Relaxed surfaces of NiPb15S32 (I4)

Miller indices refer to the conventional cell with roughly a = 12.2 Å, c = 15.4 Å. A slab's termination, or an adsorbate's site, needn't be the most stable one. Unless it was free, the lattice is the bulk crystal's, which may come from another functional.

A (112) slab (2 Ni, 30 Pb and 64 S atoms), relaxed in r2SCAN with the first 47 atoms held:
96
Lattice="11.5625 0 0 0 17.2529 0 0 0 24.5177" pbc="T T F"
S 7.275 6.633 9.953
S 1.522 6.482 10.134
S 1.577 15.129 10.116
S 7.316 15.085 10.19
S 8.041 9.593 10.636
S 2.276 1.104 10.719
Pb 10.882 8.579 10.731
S 8.086 11.669 10.743
S 2.362 3.176 10.816
Pb 5.199 4.29 10.849
Pb 10.967 4.313 10.842
S 2.182 9.76 10.814
S 2.313 11.831 10.84
Pb 10.967 12.94 10.842
Pb 5.177 12.963 10.829
Pb 11.086 0.048 10.914
S 8.071 1.156 10.864
S 8.143 3.237 10.896
Pb 4.967 0 11.086
Pb 4.822 8.626 11.249
S 8.79 6.529 11.372
S 3.133 15.001 11.484
S 3.022 6.368 11.564
S 8.884 15.01 11.558
S 4.78 2.252 12.954
S 10.491 10.869 12.992
S 10.687 2.098 13.064
S 4.714 10.885 13.073
S 5.531 14.077 13.645
Pb 2.675 4.176 13.726
S 5.513 5.422 13.696
S 11.232 5.39 13.654
S 11.272 7.471 13.721
Pb 8.423 8.641 13.727
Pb 2.604 13.077 13.663
S 11.392 14.211 13.693
S 5.637 16.149 13.718
S 11.502 16.286 13.725
Pb 8.389 17.238 13.696
Pb 8.359 4.313 13.763
S 5.553 7.493 13.823
Pb 8.359 12.94 13.763
Pb 2.417 8.626 13.944
S 6.316 2.124 14.345
S 0.706 1.994 14.409
S 0.465 10.795 14.395
S 6.304 10.771 14.401
S 9.798 10.685 7.39
S 3.96 2.238 7.531
S 9.661 2.123 7.575
S 4.008 10.698 7.555
Pb 8.08 12.632 8.017
Pb 2.221 0.097 8.055
Pb 8.059 4.341 8.073
S 4.819 5.581 8.133
S 4.652 14.043 8.143
Pb 2.214 4.367 8.156
S 10.589 5.411 8.197
S 10.535 7.475 8.162
S 4.871 7.652 8.167
Pb 1.949 8.735 8.162
Pb 2.14 12.875 8.16
S 10.499 14.032 8.183
S 10.449 16.101 8.225
S 4.709 16.112 8.274
Pb 7.879 17.224 8.251
S 11.303 2.16 8.842
S 5.648 10.611 8.828
S 11.324 10.74 8.783
S 5.515 2.136 8.9
Ni 6.547 8.623 9.294
Ni 1.47 0.004 14.981
S 2.189 15.274 15.623
S 2.29 6.434 15.808
S 8.076 6.501 15.803
S 8.142 15.184 15.808
S 2.991 0.954 16.3
Pb 11.462 4.396 16.348
Pb 5.636 12.999 16.321
Pb 5.63 17.169 16.293
S 8.876 1.174 16.393
S 3.052 3.019 16.429
Pb 5.653 4.301 16.354
S 8.883 9.804 16.428
Pb 11.514 13.033 16.351
S 8.918 3.24 16.483
Pb 5.66 8.571 16.467
Pb 11.365 8.619 16.466
S 3.119 9.783 16.496
S 3.146 11.857 16.509
S 8.953 11.875 16.47
S 3.765 15.167 16.969
Pb 11.257 0.163 17.06
S 3.925 6.403 17.091
S 9.71 6.46 17.089
S 9.766 15.138 17.104

A (100) slab (2 Ni, 30 Pb and 64 S atoms), relaxed in r2SCAN:
96
Lattice="12.1996 0 0 0 15.3982 0 0 0 28.2685" pbc="T T F"
S 11.531 9.889 7.207
S 7.002 13.607 7.44
S 0.565 13.423 7.473
S 11.407 1.816 7.729
Pb 9.354 11.162 8.164
Pb 2.693 11.482 8.155
Pb 2.533 15.326 8.32
Pb 9.236 15.321 8.495
S 11.132 13.298 8.735
S 0.585 9.937 8.843
S 5.434 13.465 8.779
S 0.633 1.731 9.163
S 2.407 5.885 10.128
S 3.894 9.762 10.169
S 8.314 5.71 10.31
S 2.309 13.354 10.254
S 3.552 1.669 10.426
S 10.091 1.885 10.519
S 9.935 9.731 10.487
S 8.451 13.456 10.518
Pb 12.107 4.395 10.614
Pb 0.451 7.966 10.913
Pb 5.938 11.678 11.024
Pb 5.76 15.228 11.083
Pb 6.309 3.813 11.219
Pb 6.311 7.621 11.18
Pb 11.951 11.846 11.249
Ni 12.18 1.736 11.272
S 3.838 5.72 11.618
S 2.491 9.676 11.702
S 8.285 9.676 11.742
S 9.8 5.763 11.765
S 3.717 13.4 11.794
S 2.095 1.701 11.91
S 8.507 1.897 11.874
S 9.781 13.508 12.105
S 0.77 5.669 13.107
S 11.443 1.713 13.334
S 5.357 1.99 13.34
S 6.769 5.694 13.268
S 11.625 9.622 13.318
S 5.419 9.475 13.433
S 0.839 13.408 13.581
S 6.679 13.444 13.584
Pb 3.074 3.869 13.826
Pb 3.269 7.664 13.959
Pb 9.421 3.873 14.073
Pb 9.394 7.735 14.066
Pb 8.906 0.036 14.203
Pb 8.878 11.572 14.195
Pb 2.831 15.363 14.309
Pb 3.026 11.568 14.443
S 5.261 5.709 14.688
S 11.62 5.745 14.685
S 0.68 1.776 14.836
S 6.857 9.412 14.934
S 0.743 9.689 14.928
S 6.674 1.923 14.951
S 11.531 13.393 15.001
S 5.33 13.368 15.162
S 8.518 5.809 16.163
S 4.005 9.4 16.359
S 9.792 9.596 16.395
S 10.015 1.977 16.526
S 2.383 5.701 16.475
S 8.5 13.462 16.503
S 3.609 1.977 16.566
S 2.262 13.419 16.65
Pb 6.348 4.147 17.02
Ni 6.12 9.435 16.996
Pb 11.991 11.512 17.049
Pb 11.988 15.32 17.088
Pb 0.162 3.979 17.244
Pb 0.339 7.529 17.186
Pb 5.649 0.267 17.355
S 8.209 9.584 17.75
Pb 6.193 12.094 17.655
S 8.364 2.032 17.781
S 9.849 5.757 17.75
S 2.548 9.368 17.842
S 3.791 5.655 18.014
S 9.985 13.409 17.959
S 2.206 2.063 18.099
S 3.693 13.584 18.14
S 5.466 9.43 19.106
S 5.515 2.238 19.426
S 7.168 5.599 19.533
S 0.666 5.766 19.49
Pb 9.064 7.621 19.774
Pb 3.567 7.627 19.948
Pb 8.946 3.463 20.104
Pb 3.407 3.783 20.113
S 6.893 9.515 20.539
S 5.534 5.724 20.795
S 11.298 5.908 20.829
S 6.768 2.19 21.062

A (112) slab (2 Ni, 30 Pb and 64 S atoms), relaxed in r2SCAN with the first 43 atoms held:
96
Lattice="11.5625 0 0 0 17.2529 0 0 0 25.7451" pbc="T T F"
S 11.232 5.39 10.748
Pb 2.675 4.176 10.821
S 5.513 5.422 10.79
S 11.272 7.471 10.816
Pb 8.423 8.641 10.821
Pb 2.604 13.077 10.757
S 11.392 14.211 10.788
S 5.637 16.149 10.813
S 11.502 16.286 10.82
Pb 8.389 17.238 10.79
Pb 8.359 4.313 10.858
S 5.553 7.493 10.917
Pb 8.359 12.94 10.858
Pb 2.417 8.626 11.038
S 6.316 2.124 11.44
S 0.706 1.994 11.503
S 0.465 10.795 11.49
S 6.304 10.771 11.496
Ni 1.502 0 12.064
S 2.149 15.259 12.791
S 2.19 6.458 13.029
S 8.013 6.502 12.954
S 7.958 15.108 12.973
S 2.915 0.967 13.475
S 2.959 3.042 13.581
S 8.712 9.731 13.558
Pb 5.755 17.205 13.57
S 8.618 1.134 13.653
S 8.749 3.204 13.678
Pb 0.05 4.336 13.668
Pb 5.84 4.313 13.68
S 2.945 9.782 13.703
S 8.798 11.802 13.655
S 3.016 11.863 13.735
Pb 0.073 12.916 13.688
Pb 5.84 12.94 13.68
Pb 5.96 8.674 13.752
Pb 11.403 8.626 13.925
Pb 11.258 0 14.088
S 3.664 15.155 14.21
S 9.569 6.374 14.322
S 3.758 6.384 14.397
S 9.458 14.994 14.402
S 1.228 6.511 7.427
S 1.431 15.124 7.44
S 7.155 15.151 7.494
S 2.311 1.21 7.845
Pb 5.429 13.045 7.997
Pb 11.412 0.117 8.069
S 7.839 1.102 8.139
S 2.367 3.257 8.056
Pb 10.787 4.584 8.092
Pb 10.753 8.365 8.131
S 7.737 9.72 8.122
S 2.169 11.814 8.136
Pb 11.193 13.01 8.096
S 7.901 3.164 8.182
Pb 5.243 4.279 8.194
S 2.164 9.755 8.224
S 7.915 11.782 8.172
Pb 5.147 17.187 8.24
Pb 4.987 8.721 8.357
S 8.797 6.428 8.451
S 3.032 15.053 8.741
S 2.757 6.482 8.816
S 8.753 15.046 8.814
S 4.787 2.253 10.056
S 10.493 10.91 10.113
S 10.687 2.063 10.182
S 4.735 10.817 10.155
S 5.535 14.079 10.687
S 5.365 2.226 15.657
S 11.257 2.301 15.822
S 5.585 10.789 15.778
S 11.323 10.868 15.75
S 0.547 5.458 16.33
Pb 8.939 12.75 16.33
S 6.308 14.014 16.308
Pb 3.131 17.227 16.308
Pb 3.132 4.204 16.402
S 6.32 5.563 16.4
Pb 3.109 8.638 16.352
Pb 3.039 12.894 16.412
S 0.509 14.048 16.387
S 6.245 16.084 16.354
Pb 8.59 0.289 16.454
S 0.621 7.516 16.476
S 6.228 7.618 16.479
S 0.612 16.104 16.579
Pb 9.056 5.097 16.806
S 1.405 2.09 16.98
S 7.19 10.509 17.05
S 1.382 10.778 17.044
S 6.899 2.267 17.051
Ni 7.898 8.52 17.346
S 9.261 7.312 18.272

A (001) slab (2 Ni, 30 Pb and 64 S atoms), relaxed in r2SCAN with the first 41 atoms held:
96
Lattice="12.1996 0 0 0 12.1996 0 0 0 29.7919" pbc="T T F"
Pb 0 0 11.605
S 5.356 2.352 12.92
S 6.911 3.727 12.905
S 3.727 5.288 12.905
S 9.847 5.356 12.92
S 2.352 6.844 12.92
S 8.473 6.911 12.905
S 5.288 8.473 12.905
S 6.844 9.847 12.92
S 8.417 0.749 12.971
S 2.399 0.796 13.039
S 11.404 2.399 13.039
S 0.749 3.782 12.971
S 11.45 8.417 12.971
S 0.796 9.801 13.039
S 9.801 11.404 13.039
S 3.782 11.45 12.971
Pb 6.1 0 14.909
Pb 9.019 3.113 14.883
Pb 3.113 3.181 14.883
Pb 0 6.1 14.909
Pb 9.087 9.019 14.883
Pb 3.181 9.087 14.883
Pb 0 0 15.217
Ni 6.1 6.1 16.591
S 5.374 4.006 16.703
S 8.193 5.374 16.703
S 4.006 6.826 16.703
S 6.826 8.193 16.703
S 3.874 0.703 16.83
S 6.768 2.465 16.753
S 11.497 3.874 16.83
S 2.465 5.432 16.753
S 9.734 6.768 16.753
S 0.703 8.325 16.83
S 5.432 9.734 16.753
S 8.325 11.497 16.83
S 9.849 0.716 16.854
S 0.716 2.35 16.854
S 11.484 9.849 16.854
S 2.35 11.484 16.854
Pb 6.1 0 7.609
Pb 0 6.1 7.609
Pb 6.1 6.1 7.73
Ni 0 0 8.953
S 10.099 0.776 8.968
S 0.776 2.101 8.968
S 11.423 10.099 8.968
S 2.101 11.423 8.968
S 3.675 0.59 9.124
S 11.609 3.675 9.124
S 0.59 8.525 9.124
S 8.525 11.609 9.124
S 6.757 2.217 9.174
S 5.411 3.795 9.213
S 2.217 5.443 9.174
S 8.404 5.411 9.213
S 3.795 6.788 9.213
S 9.982 6.757 9.174
S 6.788 8.404 9.213
S 5.443 9.982 9.174
Pb 2.999 2.987 10.785
Pb 9.212 2.999 10.785
Pb 2.987 9.2 10.785
Pb 9.2 9.212 10.785
Pb 6.1 0 11.21
Pb 0 6.1 11.21
Pb 6.1 6.1 11.473
Pb 3.054 3.066 18.544
Pb 9.134 3.054 18.544
Pb 3.066 9.146 18.544
Pb 9.146 9.134 18.544
Pb 0 0 18.918
Pb 6.1 0 18.874
Pb 0 6.1 18.874
Pb 6.1 6.1 19.376
S 2.385 0.771 20.577
S 8.491 0.824 20.6
S 11.429 2.385 20.577
S 0.824 3.709 20.6
S 11.376 8.491 20.6
S 0.771 9.815 20.577
S 3.709 11.376 20.6
S 9.815 11.429 20.577
S 5.288 2.346 20.661
S 6.891 3.661 20.721
S 3.661 5.308 20.721
S 9.853 5.288 20.661
S 2.346 6.911 20.661
S 8.539 6.891 20.721
S 5.308 8.539 20.721
S 6.911 9.853 20.661
Pb 3.019 2.966 22.189
Pb 9.234 3.019 22.189
Pb 2.966 9.181 22.189
Pb 9.181 9.234 22.189

A (103) slab (3 Ni, 45 Pb and 96 S atoms), relaxed in r2SCAN with the first 68 atoms held:
144
Lattice="12.1996 0 0 6.0998 19.8531 0 0 0 29.5542" pbc="T T F"
Pb 12.2 0.347 11.673
Pb 9.123 10.277 11.667
Pb 15.255 10.297 11.659
S 11.474 4.736 11.773
S 5.397 4.663 11.941
S 8.473 14.549 11.876
S 14.552 14.492 11.917
Pb 6.1 0.466 11.957
S 12.867 3.335 12.417
S 9.847 13.121 12.494
S 15.926 13.052 12.506
S 6.816 3.268 12.554
Pb 6.1 7.488 12.916
Pb 9.087 17.258 12.882
Pb 15.38 17.321 12.856
S 6.911 11.613 13.111
S 9.974 1.74 13.171
S 3.749 1.761 13.188
S 12.949 11.69 13.15
Pb 12.2 7.674 13.359
S 2.225 0.444 13.716
S 8.45 0.441 13.743
S 5.356 10.352 13.659
S 11.404 10.441 13.749
Pb 3.077 4.644 14.037
Pb 9.144 4.625 14.045
Pb 12.2 14.578 14.038
S 8.417 8.894 14.326
S 17.632 18.643 14.329
S 14.599 8.963 14.371
S 11.484 18.788 14.377
S 3.782 7.513 14.908
S 6.826 17.203 14.88
S 12.902 17.374 14.946
S 9.801 7.496 14.988
Pb 15.313 11.877 15.146
Pb 9.019 11.814 15.173
Pb 12.2 1.865 15.282
S 16.206 15.943 15.411
Pb 6.1 1.967 15.523
S 6.844 6.016 15.483
S 9.734 15.908 15.479
S 12.995 6.019 15.61
Ni 6.1 15.23 15.589
S 5.288 4.743 16.002
S 8.193 14.604 15.974
S 14.665 14.677 15.997
S 11.45 4.717 16.084
Pb 6.1 8.955 16.404
Pb 9.156 18.905 16.39
Pb 15.223 18.886 16.398
S 5.374 13.344 16.504
S 2.352 3.247 16.648
S 8.473 3.304 16.607
Pb 12.2 9.075 16.688
S 11.497 13.271 16.672
S 6.768 11.943 17.148
S 3.727 1.807 17.237
S 9.847 1.876 17.225
S 12.915 11.876 17.285
Pb 9.087 6.013 17.613
Pb 3.181 6.076 17.587
Pb 12.2 16.096 17.648
S 6.911 0.368 17.842
S 0.749 0.445 17.881
S 3.874 10.348 17.902
S 9.849 10.369 17.919
Pb 6.1 16.282 18.09
Pb 6.163 11.767 7.512
S 5.41 15.964 7.468
S 6.783 14.523 8.034
Pb 6.042 18.815 8.38
S 12.695 3.283 8.496
S 9.934 13.022 8.547
S 6.892 3.246 8.553
Pb 12.082 19.108 8.584
S 16.04 12.959 8.676
S 11.465 1.735 9.102
S 14.546 11.584 9.077
S 8.394 11.778 9.158
Pb 15.489 15.688 9.237
S 5.509 1.867 9.261
Pb 9.152 15.515 9.36
Pb 6.212 5.907 9.61
S 2.221 0.305 9.666
S 8.369 0.257 9.755
S 11.497 10.02 9.781
S 5.482 10.253 9.805
Pb 2.546 3.167 10.209
S 15.984 18.767 10.172
Pb 9.146 2.976 10.346
S 12.951 8.645 10.327
S 9.876 18.951 10.306
S 6.865 8.818 10.372
Pb 12.264 12.623 10.373
S 10.109 7.356 10.732
S 6.763 17.282 10.699
S 3.704 7.277 10.843
Pb 6.079 13.127 10.805
S 12.825 17.449 10.913
Ni 12.217 6.65 10.969
S 5.222 16.007 11.263
S 2.139 6.023 11.387
S 8.595 6.054 11.352
S 11.419 16.044 11.516
S 17.505 19 18.401
S 11.467 18.982 18.46
S 8.391 9.033 18.579
S 14.608 9.023 18.556
Pb 9.109 13.267 18.58
Pb 15.248 13.31 18.564
Pb 12.274 3.576 18.68
S 8.499 17.49 19.056
S 5.415 7.481 19.203
S 11.47 7.565 19.172
S 14.432 17.48 19.233
S 9.847 16.039 19.693
Pb 3.157 0.95 19.824
Pb 8.882 0.938 19.818
S 6.815 6.052 19.788
S 12.904 6.181 19.757
S 15.76 16.02 19.892
Pb 5.922 10.659 19.993
S 4.02 4.733 20.096
Pb 12.013 10.632 20.059
S 9.721 4.669 20.196
S 13.01 14.5 20.336
Ni 6.087 4.067 20.381
S 6.935 14.577 20.403
S 2.444 3.478 20.614
S 11.384 13.281 20.72
S 8.143 3.45 20.789
S 5.32 13.336 20.769
Pb 3.158 7.621 20.892
Pb 9.226 7.594 20.891
Pb 12.217 17.922 20.873
S 5.337 2.175 21.185
S 8.549 11.746 21.326
S 14.685 11.685 21.281
S 6.718 0.694 21.682
S 3.875 10.283 21.928
S 9.916 10.308 21.939
Pb 15.168 14.247 22.103
Pb 9.13 14.321 22.064
